Relaxed surfaces of Al6Sb4Te3 (R3)

Miller indices refer to the conventional cell with roughly a = 11.4 Å, c = 10.6 Å. A slab's termination, or an adsorbate's site, needn't be the most stable one. Unless it was free, the lattice is the bulk crystal's, which may come from another functional.

A (10-11) slab (12 Al, 8 Sb and 6 Te atoms), relaxed in r2SCAN+rVV10 with the first 10 atoms held:
26
Lattice="7.4336 0 0 -1.2558 7.3267 0 0 0 27.6682" pbc="T T F"
Sb 2.439 0.344 11.288
Al 1.344 5.109 12.06
Sb 3.859 4.577 12.547
Al 3.708 1.999 12.968
Te 6.148 0.913 13.354
Te -0.139 5.035 14.314
Al -0.019 2.495 15.078
Sb 2.477 1.625 15.32
Al 1.206 6.415 16.148
Te 3.73 5.603 16.297
Te 1.231 6.528 7.132
Sb 3.918 3.125 7.893
Al 1.677 4.341 8.346
Al 3.654 0.676 8.92
Te 4.928 7.091 9.138
Al 4.745 4.539 10.017
Sb -0.1 3.764 10.258
Al -0.046 1.217 10.972
Al 3.534 3.118 17.288
Sb 6.073 2.211 17.394
Al 4.764 7.018 18.289
Sb -0.124 6.171 18.506
Al 0.341 3.593 18.82
Al 2.817 0.491 19.69
Sb 2.664 3.09 19.86
Te 3.725 6.881 20.655

A (01-12) slab (18 Al, 12 Sb and 9 Te atoms), relaxed in r2SCAN+rVV10 with the first 19 atoms held:
39
Lattice="7.4336 0 0 0 11.366 0 0 0 29.2209" pbc="T T F"
Al 4.964 3.417 11.532
Te 6.242 9.795 11.764
Al 3.718 10.518 12.161
Sb 5.115 5.683 12.832
Al 2.6 6.403 12.79
Sb 3.733 1.643 13.12
Al 1.237 2.47 13.482
Sb 2.439 8.877 13.808
Al 7.375 9.743 14.171
Te 1.117 4.923 14.492
Sb 7.361 0.846 15.145
Al 4.808 1.546 15.571
Te 6.148 8.014 15.77
Al 3.708 9.1 16.156
Te 4.986 4.112 16.389
Al 2.462 4.835 16.786
Al 1.344 0.72 17.414
Sb 3.859 0 17.457
Sb 2.477 7.326 17.744
Te 0.026 4.037 7.268
Al 5.285 4.898 8.322
Sb 5.21 7.536 8.339
Sb 3.733 2.98 9.196
Al 1.303 4.022 9.522
Al 2.946 8.122 9.465
Te 2.482 10.612 9.869
Sb 1.187 6.486 10.551
Al 6.052 7.254 10.895
Te 7.412 2.346 11.158
Al 7.413 8.295 18.098
Sb 1.473 3.154 18.58
Al 5.191 4.536 18.932
Te 7.297 10.681 19.07
Al 3.491 6.357 19.992
Sb 6.147 6.861 20
Al 3.239 3.69 20.528
Al 0.147 4.625 20.491
Te 5.682 2.629 20.725
Sb 2.11 5.437 22.13

A (21-34) slab (30 Al, 20 Sb and 15 Te atoms), relaxed in r2SCAN+rVV10 with the first 13 atoms held:
65
Lattice="7.4336 0 0 -2.5116 24.5414 0 0 0 23.2438" pbc="T T F"
Te 3.73 13.146 11.423
Al 3.708 0.144 11.47
Al 1.344 3.384 11.51
Sb 1.183 6.059 11.521
Al 6.119 6.999 11.531
Sb 6.105 9.653 11.502
Al 1.206 13.966 11.518
Sb 1.221 16.634 11.468
Al -1.274 17.536 11.491
Te -1.395 20.189 11.502
Te 3.637 23.534 11.522
Al 3.552 10.461 11.632
Sb 3.859 2.733 11.82
Sb 3.799 13.315 6.655
Sb 3.978 2.788 6.939
Sb -1.186 20.248 6.92
Sb 1.327 16.676 6.972
Te 1.299 6.185 7.108
Te 6.209 9.705 7.103
Te 3.709 23.647 7.182
Al 4.032 10.98 7.623
Al 1.681 3.77 7.72
Al 1.644 14.116 7.68
Al 3.944 0.345 7.792
Al -0.897 17.765 7.77
Al 3.934 21.033 7.861
Te 4.99 6.187 9.247
Al 2.412 17.571 9.217
Al -0.002 20.86 9.246
Al 2.425 6.979 9.327
Sb 2.446 9.662 9.323
Al -0.086 10.459 9.273
Al 7.404 0.045 9.418
Sb -0.079 2.667 9.365
Te -0.16 13.177 9.389
Te 4.899 16.481 9.369
Sb -0.101 23.542 9.397
Al 4.791 3.538 9.452
Sb 2.476 20.162 9.755
Te 2.413 20.142 13.488
Sb -0.107 23.601 13.541
Te -0.176 2.66 13.638
Sb 4.828 16.602 13.601
Al 7.353 0.012 13.699
Te 4.923 5.952 13.664
Al 2.45 7.161 13.67
Al 0.072 10.28 13.722
Sb -0.102 13.008 13.674
Al 4.814 13.91 13.738
Al -0.113 20.935 13.734
Al 2.306 17.464 13.782
Sb 2.634 9.763 14
Al 6.657 7.23 15.203
Al 3.954 21.291 15.237
Al 3.931 0.191 15.338
Al 1.62 3.674 15.251
Al 1.497 14.326 15.296
Al -0.983 17.737 15.311
Te 6.193 9.595 15.905
Sb 1.477 6.158 16.011
Te 3.701 13.238 15.968
Sb 3.77 23.791 16.026
Sb -1.212 20.253 16.058
Sb 1.306 16.803 16.169
Te 3.433 2.381 16.517

A (11-23) slab (24 Al, 16 Sb and 12 Te atoms), relaxed in r2SCAN+rVV10 with the first 25 atoms held:
52
Lattice="7.4336 0 0 -1.2558 17.665 0 0 0 28.2885" pbc="T T F"
Te 4.892 15.887 11.472
Al 2.452 17.036 11.56
Al 1.344 2.582 11.993
Sb 3.859 1.898 12.222
Sb 1.183 5.236 12.329
Al 6.119 6.168 12.452
Sb 6.105 8.805 12.746
Al 3.552 9.592 12.973
Te 3.73 12.283 13.091
Al 1.206 13.085 13.284
Sb 1.221 15.739 13.558
Al 6.159 16.633 13.69
Te 7.295 1.599 14.023
Te 4.892 4.917 14.448
Al 2.452 6.067 14.536
Al 0.088 9.277 14.969
Sb 2.604 8.594 15.198
Sb -0.073 11.932 15.304
Al 4.863 12.863 15.427
Sb 4.849 15.501 15.721
Al 2.297 16.288 15.948
Te 3.73 1.313 16.066
Al 1.206 2.115 16.26
Sb 1.221 4.77 16.533
Al 6.159 5.663 16.666
Te 4.907 16.639 7.298
Sb 3.92 2.622 7.43
Al 3.977 0.075 8.1
Te 1.242 5.986 8.082
Al 1.653 3.49 8.37
Sb 1.204 16.061 9.41
Al 6.208 17.149 9.476
Sb -0.086 2.131 9.818
Al 4.789 2.996 9.962
Te 4.964 5.669 10.134
Al 2.414 6.535 10.343
Sb 2.745 9.182 10.434
Te -0.016 12.578 11.05
Al 0.453 10.067 11.253
Te 6.001 8.266 16.882
Al 1.559 12.947 17.08
Te 3.736 11.686 17.465
Al -0.903 16.181 17.609
Sb 1.428 15.265 18.295
Al 3.917 2.4 18.421
Sb 0.203 0.983 18.473
Sb 4.875 4.918 18.894
Al 2.212 4.381 18.972
Al 6.284 2.898 19.952
Al 2.015 1.966 20.181
Te 4.444 0.962 20.622
Sb 0.86 4.041 21.297
